Relaxed structures from a DFT study of Nb on Si's site at the Frank partial of vacancy type in Si (Fd-3m)

They can include metastable forms and reference structures, such as a clean host or a free molecule. Learned potentials proposed many of the starting structures, and made any amorphous part.

The defect in the dipole's cell (NbSi615, net moment 1 μB), relaxed in r2SCAN:
616
Lattice="21.269 -20.057 -2.2998 19.0102 20.057 1.6686 0 0 15.3992" pbc="T T T"
Si 34.03 -6.05 -0.579
Si 34.036 -3.653 -0.6
Si 36.272 -2.792 -0.611
Si 31.854 -7.058 -0.544
Si 29.624 -3.236 -0.535
Si 22.987 -13.386 -0.358
Si 23.019 -11.035 -0.364
Si 29.709 -10.6 -0.442
Si 25.249 -10.166 -0.39
Si 25.283 -7.809 -0.39
Si 20.736 -7.296 -0.356
Si 27.475 -6.815 -0.42
Si 20.736 -4.989 -0.354
Si 27.511 -4.445 -0.399
Si 16.358 -4.163 -0.35
Si 22.934 -4.212 -0.36
Si 18.638 -1.133 -0.392
Si 18.425 -17.28 -0.332
Si 20.7 -16.525 -0.342
Si 20.729 -14.175 -0.338
Si 16.175 -13.324 -0.298
Si 16.193 -10.96 -0.292
Si 18.475 -10.341 -0.327
Si 18.497 -8.022 -0.336
Si 14.024 -6.874 -0.295
Si 14.049 -4.54 -0.332
Si 22.776 -1.93 -0.307
Si 11.759 -9.71 -0.195
Si 11.734 -7.321 -0.164
Si 24.884 -1.113 -0.246
Si 24.914 1.157 -0.19
Si 7.358 -6.047 -0.084
Si 7.394 -3.63 -0.042
Si 9.666 -2.883 -0.047
Si 2.813 -0.376 0.046
Si 27.201 1.35 -0.022
Si 7.318 0.44 0.135
Si 9.558 -0.346 0.247
Si 32.986 -0.444 1.241
Si 30.76 0.328 1.17
Si 32.918 -2.883 1.337
Si 13.207 -1.362 1.269
Si 39.697 -0.379 1.314
Si 37.449 0.392 1.298
Si 30.729 -6.359 1.405
Si 30.759 -3.946 1.382
Si 15.488 -1.138 1.419
Si 30.609 2.892 1.389
Si 32.874 3.65 1.375
Si 32.911 6.072 1.413
Si 26.363 -13.261 1.541
Si 26.39 -10.886 1.53
Si 28.573 -9.892 1.494
Si 28.612 -7.507 1.492
Si 24.122 -7.138 1.541
Si 26.314 -3.858 1.535
Si 15.478 1.128 1.501
Si 28.546 7.369 1.497
Si 28.519 9.754 1.523
Si 21.852 -17.287 1.581
Si 24.112 -16.49 1.573
Si 17.309 -14.126 1.62
Si 24.132 -14.128 1.565
Si 19.587 -13.424 1.593
Si 19.617 -11.084 1.593
Si 21.871 -10.316 1.567
Si 15.106 -10.093 1.641
Si 21.895 -7.983 1.564
Si 15.108 -7.748 1.626
Si 17.398 -7.24 1.591
Si 17.425 -4.942 1.579
Si 24.125 -4.809 1.555
Si 19.643 -4.224 1.573
Si 12.976 -3.648 1.591
Si 19.624 -1.918 1.555
Si 21.765 -1.148 1.61
Si 21.748 1.153 1.645
Si 17.593 1.946 1.56
Si 23.945 4.186 1.633
Si 26.245 4.57 1.599
Si 19.561 5.003 1.648
Si 26.261 6.908 1.59
Si 21.78 8.044 1.638
Si 21.795 10.364 1.641
Si 24.073 10.997 1.605
Si 24.09 13.356 1.621
Si 12.832 -10.643 1.713
Si 26.091 -1.563 1.686
Si 23.896 1.912 1.723
Si 17.366 4.221 1.665
Si 12.78 4.413 1.736
Si 19.546 7.311 1.663
Si 14.991 7.801 1.711
Si 15.019 10.162 1.717
Si 17.246 11.042 1.684
Si 17.275 13.394 1.686
Si 19.53 14.19 1.663
Si 19.558 16.54 1.673
Si 21.832 17.298 1.662
Si 8.415 -6.987 1.825
Si 10.662 -6.362 1.786
Si 10.671 -3.944 1.835
Si 12.802 6.792 1.754
Si 10.561 10.594 1.774
Si 3.973 -3.542 1.911
Si 6.247 -2.798 1.901
Si 3.99 2.801 1.948
Si 10.697 3.143 1.933
Si 6.228 3.659 1.938
Si 6.235 6.053 1.913
Si 8.415 7.052 1.88
Si 6.195 -0.386 2.033
Si 27.714 0.138 2.003
Si 3.953 0.409 1.985
Si 10.588 0.677 2.23
Si 29.709 -0.688 3.014
Si 12.644 -0.109 3.138
Si 36.281 -2.793 3.244
Si 36.319 -0.398 3.219
Si 34.087 0.398 3.182
Si 31.868 -7.078 3.323
Si 34.038 -6.058 3.277
Si 34.052 -3.662 3.262
Si 29.591 -3.159 3.269
Si 34.02 2.814 3.284
Si 36.29 3.566 3.271
Si 29.616 3.976 3.345
Si 29.712 -10.607 3.411
Si 27.474 -6.801 3.423
Si 27.507 -4.423 3.437
Si 16.473 -1.899 3.373
Si 14.28 1.584 3.435
Si 29.619 6.398 3.391
Si 31.862 7.024 3.353
Si 18.428 -17.28 3.521
Si 20.702 -16.525 3.51
Si 20.73 -14.175 3.515
Si 22.987 -13.386 3.494
Si 23.02 -11.034 3.488
Si 18.474 -10.342 3.523
Si 25.25 -10.163 3.46
Si 18.495 -8.023 3.514
Si 25.284 -7.804 3.459
Si 20.734 -7.298 3.493
Si 20.732 -4.991 3.496
Si 14.043 -4.543 3.519
Si 16.349 -4.168 3.503
Si 22.932 -4.214 3.487
Si 22.765 -1.933 3.541
Si 18.616 -1.135 3.474
Si 18.564 1.165 3.507
Si 27.309 3.689 3.533
Si 25.166 7.794 3.51
Si 25.167 10.136 3.515
Si 27.442 10.683 3.462
Si 16.174 -13.324 3.553
Si 16.192 -10.961 3.558
Si 14.021 -6.877 3.557
Si 24.871 -1.109 3.599
Si 20.703 1.938 3.553
Si 13.983 3.862 3.634
Si 20.65 4.243 3.57
Si 16.169 4.811 3.603
Si 22.863 4.969 3.552
Si 16.16 7.14 3.626
Si 22.882 7.268 3.556
Si 18.383 7.993 3.596
Si 18.398 10.326 3.603
Si 13.878 10.882 3.648
Si 20.65 11.102 3.573
Si 13.903 13.26 3.642
Si 20.677 13.442 3.582
Si 16.13 14.135 3.616
Si 22.952 14.154 3.553
Si 16.15 16.498 3.613
Si 18.407 17.301 3.602
Si 11.757 -9.71 3.655
Si 11.731 -7.322 3.686
Si 24.85 1.157 3.693
Si 11.665 7.487 3.692
Si 11.7 9.877 3.692
Si 7.358 -6.046 3.766
Si 7.395 -3.629 3.808
Si 9.667 -2.883 3.803
Si 9.558 6.319 3.803
Si 2.812 -0.378 3.9
Si 0.561 0.393 3.882
Si 27.124 1.397 3.852
Si 7.366 2.876 3.866
Si 9.55 3.89 3.852
Si 7.319 0.44 3.982
Si 9.558 -0.347 4.094
Si 30.717 0.355 4.986
Si 13.204 -1.361 5.123
Si 32.952 -0.433 5.072
Si 30.718 -6.327 5.237
Si 30.731 -3.896 5.2
Si 32.907 -2.872 5.178
Si 39.69 -0.38 5.172
Si 37.438 0.392 5.161
Si 30.604 2.903 5.234
Si 32.874 3.651 5.224
Si 28.574 -9.886 5.339
Si 28.612 -7.497 5.334
Si 15.483 -1.139 5.282
Si 32.91 6.072 5.262
Si 28.546 7.36 5.337
Si 21.853 -17.287 5.433
Si 24.113 -16.489 5.424
Si 24.134 -14.126 5.415
Si 19.58 -13.426 5.445
Si 26.364 -13.258 5.391
Si 19.613 -11.087 5.444
Si 26.391 -10.882 5.379
Si 21.869 -10.317 5.417
Si 21.892 -7.984 5.415
Si 17.396 -7.241 5.442
Si 24.119 -7.138 5.39
Si 17.424 -4.943 5.43
Si 24.123 -4.81 5.403
Si 19.642 -4.225 5.424
Si 26.31 -3.857 5.381
Si 12.976 -3.648 5.443
Si 19.632 -1.919 5.411
Si 15.479 1.127 5.377
Si 26.227 4.619 5.427
Si 26.25 6.943 5.426
Si 28.519 9.748 5.369
Si 24.071 11.002 5.445
Si 17.3 -14.131 5.472
Si 15.102 -10.096 5.491
Si 15.106 -7.75 5.477
Si 26.063 -1.567 5.533
Si 21.775 -1.144 5.47
Si 21.687 1.156 5.498
Si 17.595 1.945 5.456
Si 17.361 4.221 5.518
Si 23.931 4.202 5.478
Si 19.554 5.003 5.499
Si 19.544 7.311 5.515
Si 21.779 8.044 5.488
Si 21.794 10.363 5.49
Si 17.246 11.041 5.535
Si 17.274 13.394 5.538
Si 24.09 13.359 5.466
Si 19.529 14.189 5.513
Si 19.557 16.54 5.525
Si 21.831 17.296 5.514
Si 12.829 -10.646 5.563
Si 10.661 -6.365 5.637
Si 23.814 1.933 5.574
Si 12.78 4.414 5.586
Si 12.801 6.793 5.605
Si 14.991 7.801 5.561
Si 15.019 10.162 5.567
Si 10.567 10.581 5.633
Si 8.415 -6.991 5.674
Si 10.67 -3.945 5.686
Si 8.417 7.048 5.732
Si 3.974 -3.545 5.762
Si 6.247 -2.798 5.751
Si 27.677 0.133 5.816
Si 3.957 0.409 5.835
Si 3.99 2.801 5.798
Si 10.696 3.143 5.783
Si 6.228 3.659 5.788
Si 6.236 6.052 5.763
Si 6.198 -0.386 5.882
Si 10.579 0.678 6.078
Si 29.664 -0.675 6.838
Si 12.628 -0.112 6.989
Si 34.029 0.392 7.04
Si 34.027 -6.049 7.126
Si 34.03 -3.654 7.111
Si 29.578 -3.142 7.111
Si 36.266 -2.792 7.095
Si 36.28 -0.397 7.074
Si 34.013 2.808 7.132
Si 36.284 3.561 7.119
Si 31.847 -7.044 7.171
Si 16.486 -1.897 7.228
Si 29.601 3.975 7.193
Si 29.612 6.396 7.241
Si 31.855 7.022 7.201
Si 22.987 -13.385 7.343
Si 23.02 -11.033 7.338
Si 29.71 -10.6 7.259
Si 25.25 -10.161 7.309
Si 25.285 -7.801 7.307
Si 20.733 -7.298 7.344
Si 27.475 -6.802 7.267
Si 20.734 -4.99 7.346
Si 27.509 -4.426 7.278
Si 22.934 -4.211 7.337
Si 18.632 -1.133 7.334
Si 14.255 1.584 7.29
Si 27.283 3.749 7.343
Si 25.15 7.822 7.345
Si 27.44 10.678 7.31
Si 18.423 -17.281 7.371
Si 20.699 -16.525 7.36
Si 20.729 -14.175 7.364
Si 16.157 -13.333 7.405
Si 16.184 -10.97 7.408
Si 18.468 -10.346 7.374
Si 18.493 -8.026 7.365
Si 14.02 -6.88 7.407
Si 14.046 -4.543 7.371
Si 16.354 -4.166 7.356
Si 22.78 -1.93 7.405
Si 18.616 1.168 7.394
Si 20.642 4.24 7.42
Si 22.846 4.967 7.402
Si 22.876 7.267 7.41
Si 18.384 7.995 7.448
Si 25.159 10.155 7.36
Si 20.651 11.103 7.423
Si 20.678 13.442 7.432
Si 22.955 14.15 7.405
Si 11.753 -9.717 7.506
Si 11.73 -7.326 7.537
Si 24.886 -1.095 7.467
Si 24.761 1.175 7.532
Si 20.771 1.937 7.468
Si 13.983 3.865 7.486
Si 16.17 4.816 7.457
Si 16.16 7.144 7.478
Si 11.667 7.485 7.548
Si 18.399 10.328 7.454
Si 13.879 10.88 7.502
Si 13.905 13.258 7.5
Si 16.13 14.134 7.47
Si 16.15 16.498 7.47
Si 18.407 17.3 7.456
Si 7.358 -6.048 7.615
Si 27.017 1.478 7.567
Si 11.701 9.875 7.553
Si 7.394 -3.631 7.658
Si 9.666 -2.883 7.653
Si 2.816 -0.379 7.749
Si 0.565 0.393 7.73
Si 7.366 2.875 7.716
Si 9.55 3.888 7.703
Si 9.559 6.318 7.655
Si 7.317 0.439 7.833
Si 9.556 -0.347 7.945
Si 32.882 -0.446 8.939
Si 30.605 0.327 8.875
Si 32.886 -2.876 9.037
Si 13.199 -1.363 8.971
Si 39.689 -0.38 9.014
Si 37.436 0.391 8.999
Si 30.7 -6.301 9.099
Si 30.692 -3.856 9.075
Si 15.478 -1.137 9.127
Si 30.585 2.866 9.073
Si 32.858 3.639 9.063
Si 32.887 6.056 9.111
Si 26.364 -13.258 9.239
Si 26.391 -10.882 9.228
Si 28.573 -9.883 9.189
Si 28.605 -7.493 9.185
Si 24.126 -7.129 9.239
Si 24.137 -4.797 9.249
Si 26.328 -3.847 9.221
Si 15.464 1.128 9.221
Si 26.172 4.687 9.217
Si 28.529 7.355 9.183
Si 28.515 9.746 9.221
Si 21.853 -17.287 9.281
Si 24.113 -16.49 9.272
Si 17.301 -14.129 9.318
Si 24.134 -14.127 9.264
Si 19.582 -13.424 9.293
Si 19.616 -11.084 9.293
Si 21.871 -10.313 9.267
Si 15.079 -10.122 9.34
Si 21.899 -7.978 9.263
Si 15.095 -7.768 9.327
Si 17.39 -7.249 9.292
Si 17.428 -4.947 9.281
Si 19.652 -4.22 9.277
Si 12.974 -3.65 9.292
Si 19.654 -1.911 9.268
Si 21.801 -1.132 9.334
Si 17.576 1.948 9.299
Si 23.909 4.173 9.319
Si 26.228 6.995 9.264
Si 21.78 8.047 9.341
Si 21.794 10.365 9.342
Si 24.073 10.995 9.305
Si 24.09 13.354 9.322
Si 12.795 -10.688 9.412
Si 26.177 -1.54 9.354
Si 21.843 1.171 9.408
Si 17.367 4.225 9.372
Si 12.78 4.413 9.438
Si 19.564 5.005 9.357
Si 19.546 7.312 9.367
Si 14.992 7.802 9.413
Si 15.021 10.163 9.42
Si 17.248 11.041 9.386
Si 17.277 13.394 9.389
Si 19.531 14.188 9.364
Si 19.56 16.539 9.375
Si 21.833 17.295 9.364
Si 8.414 -6.99 9.524
Si 10.66 -6.365 9.486
Si 10.669 -3.946 9.536
Si 12.803 6.79 9.456
Si 10.558 10.602 9.481
Si 3.975 -3.546 9.613
Si 6.248 -2.799 9.601
Si 27.51 0.431 9.618
Si 24.027 1.904 9.577
Si 3.991 2.801 9.648
Si 10.696 3.142 9.634
Si 6.228 3.66 9.637
Si 6.236 6.053 9.613
Si 8.416 7.052 9.581
Si 6.197 -0.387 9.732
Si 3.958 0.409 9.684
Si 10.578 0.677 9.928
Si 29.535 -0.609 10.818
Si 12.627 -0.114 10.838
Si 36.268 -2.792 10.941
Si 36.288 -0.399 10.909
Si 34.041 0.397 10.861
Si 31.852 -7.056 11.007
Si 34.027 -6.048 10.976
Si 34.031 -3.65 10.961
Si 29.505 -3.118 10.999
Si 34.004 2.809 10.971
Si 36.279 3.564 10.97
Si 29.551 3.859 11.031
Si 29.71 -10.6 11.107
Si 27.462 -6.811 11.119
Si 27.476 -4.44 11.143
Si 16.477 -1.899 11.071
Si 14.253 1.583 11.141
Si 27.062 3.726 11.132
Si 29.51 6.331 11.103
Si 31.788 6.954 11.051
Si 18.423 -17.281 11.218
Si 20.699 -16.526 11.208
Si 20.729 -14.176 11.212
Si 22.986 -13.388 11.191
Si 16.16 -13.331 11.248
Si 23.018 -11.037 11.186
Si 18.475 -10.335 11.221
Si 25.247 -10.167 11.157
Si 18.508 -8.01 11.212
Si 25.277 -7.811 11.158
Si 20.753 -7.27 11.191
Si 20.775 -4.952 11.193
Si 14.044 -4.546 11.217
Si 16.351 -4.168 11.203
Si 22.984 -4.149 11.187
Si 22.91 -1.845 11.238
Si 18.621 -1.134 11.173
Si 18.597 1.165 11.222
Si 25.16 7.801 11.228
Si 25.163 10.14 11.225
Si 27.44 10.679 11.161
Si 16.188 -10.964 11.256
Si 14.019 -6.881 11.255
Si 25.041 -0.972 11.306
Si 20.747 1.934 11.283
Si 13.982 3.864 11.336
Si 20.663 4.241 11.275
Si 16.17 4.816 11.307
Si 22.876 4.968 11.26
Si 16.16 7.143 11.328
Si 22.88 7.267 11.262
Si 18.385 7.995 11.299
Si 18.4 10.328 11.305
Si 20.652 11.103 11.275
Si 13.901 13.264 11.346
Si 20.679 13.442 11.283
Si 16.129 14.136 11.317
Si 22.955 14.149 11.257
Si 16.147 16.499 11.315
Si 18.405 17.3 11.303
Si 11.752 -9.719 11.354
Si 11.729 -7.328 11.385
Si 25.499 1.305 11.379
Si 11.665 7.488 11.392
Si 11.699 9.878 11.393
Si 13.877 10.885 11.35
Si 7.358 -6.048 11.466
Si 7.394 -3.631 11.508
Si 9.666 -2.884 11.503
Si 9.558 6.32 11.503
Si 2.815 -0.378 11.597
Si 0.564 0.393 11.576
Si 7.366 2.875 11.566
Si 9.549 3.89 11.552
Si 7.317 0.44 11.683
Nb 28.213 1.555 11.687
Si 9.555 -0.348 11.794
Si 13.198 -1.366 12.819
Si 32.941 -0.407 12.779
Si 30.663 0.296 12.791
Si 37.438 0.392 12.842
Si 30.711 -6.324 12.929
Si 30.714 -3.892 12.893
Si 32.887 -2.855 12.879
Si 39.69 -0.379 12.86
Si 32.857 3.629 12.915
Si 28.572 -9.884 13.038
Si 28.606 -7.495 13.034
Si 15.477 -1.139 12.974
Si 30.563 2.918 12.978
Si 32.885 6.055 12.959
Si 21.852 -17.287 13.13
Si 24.113 -16.489 13.122
Si 24.134 -14.127 13.113
Si 19.58 -13.426 13.14
Si 26.364 -13.258 13.089
Si 19.612 -11.088 13.141
Si 26.391 -10.882 13.078
Si 21.866 -10.321 13.114
Si 21.89 -7.989 13.113
Si 17.404 -7.234 13.139
Si 24.114 -7.151 13.091
Si 17.438 -4.935 13.125
Si 24.119 -4.828 13.109
Si 19.66 -4.215 13.118
Si 26.299 -3.9 13.101
Si 12.974 -3.652 13.141
Si 19.665 -1.908 13.092
Si 21.816 -1.137 13.143
Si 15.467 1.126 13.069
Si 17.579 1.946 13.139
Si 28.528 7.357 13.054
Si 28.514 9.747 13.068
Si 17.3 -14.129 13.165
Si 15.107 -10.091 13.19
Si 15.113 -7.745 13.174
Si 21.879 1.163 13.157
Si 24.075 1.894 13.176
Si 17.369 4.223 13.219
Si 23.939 4.175 13.186
Si 26.224 4.609 13.165
Si 19.566 5.005 13.203
Si 26.243 6.938 13.153
Si 19.547 7.312 13.217
Si 21.783 8.045 13.193
Si 21.796 10.364 13.194
Si 17.246 11.042 13.234
Si 24.074 10.994 13.16
Si 17.275 13.395 13.237
Si 24.091 13.354 13.173
Si 19.53 14.19 13.213
Si 19.558 16.54 13.223
Si 21.832 17.296 13.212
Si 12.834 -10.643 13.261
Si 10.66 -6.367 13.335
Si 26.112 -1.619 13.264
Si 12.778 4.416 13.286
Si 12.801 6.794 13.303
Si 14.99 7.804 13.261
Si 15.019 10.164 13.267
Si 10.56 10.595 13.323
Si 8.414 -6.991 13.374
Si 10.669 -3.947 13.385
Si 8.416 7.052 13.43
Si 3.974 -3.544 13.461
Si 6.248 -2.798 13.45
Si 3.957 0.409 13.533
Si 3.991 2.802 13.497
Si 10.696 3.143 13.483
Si 6.228 3.66 13.487
Si 6.236 6.054 13.462
Si 6.198 -0.386 13.582
Si 27.83 -0.061 13.606
Si 10.578 0.677 13.777
Si 29.763 -0.819 14.687
Si 12.626 -0.116 14.686
Si 34.075 0.395 14.727
Si 36.312 -0.399 14.762
Si 34.009 2.807 14.832
Si 36.281 3.564 14.816
Si 16.49 -1.894 14.913
Si 29.603 4.003 14.924
Si 31.86 7.024 14.904
Si 18.639 1.168 15.041
Si 14.249 1.583 14.984
Si 29.614 6.416 14.955
Si 27.441 10.678 15.012
Si 20.801 1.934 15.075
Si 27.307 3.661 15.074
Si 20.66 4.237 15.121
Si 22.868 4.96 15.11
Si 22.884 7.26 15.11
Si 25.163 7.791 15.084
Si 18.383 7.996 15.146
Si 25.166 10.134 15.076
Si 20.651 11.104 15.123
Si 20.678 13.443 15.132
Si 22.954 14.152 15.105
Si 13.982 3.865 15.183
Si 16.17 4.817 15.153
Si 16.159 7.144 15.176
Si 11.665 7.488 15.242
Si 11.699 9.878 15.241
Si 18.399 10.329 15.153
Si 13.877 10.882 15.199
Si 13.902 13.26 15.193
Si 16.129 14.135 15.165
Si 16.148 16.499 15.162
Si 18.406 17.301 15.151
Si 0.563 0.394 15.425
Si 7.366 2.876 15.415
Si 9.549 3.889 15.402
Si 9.557 6.32 15.353
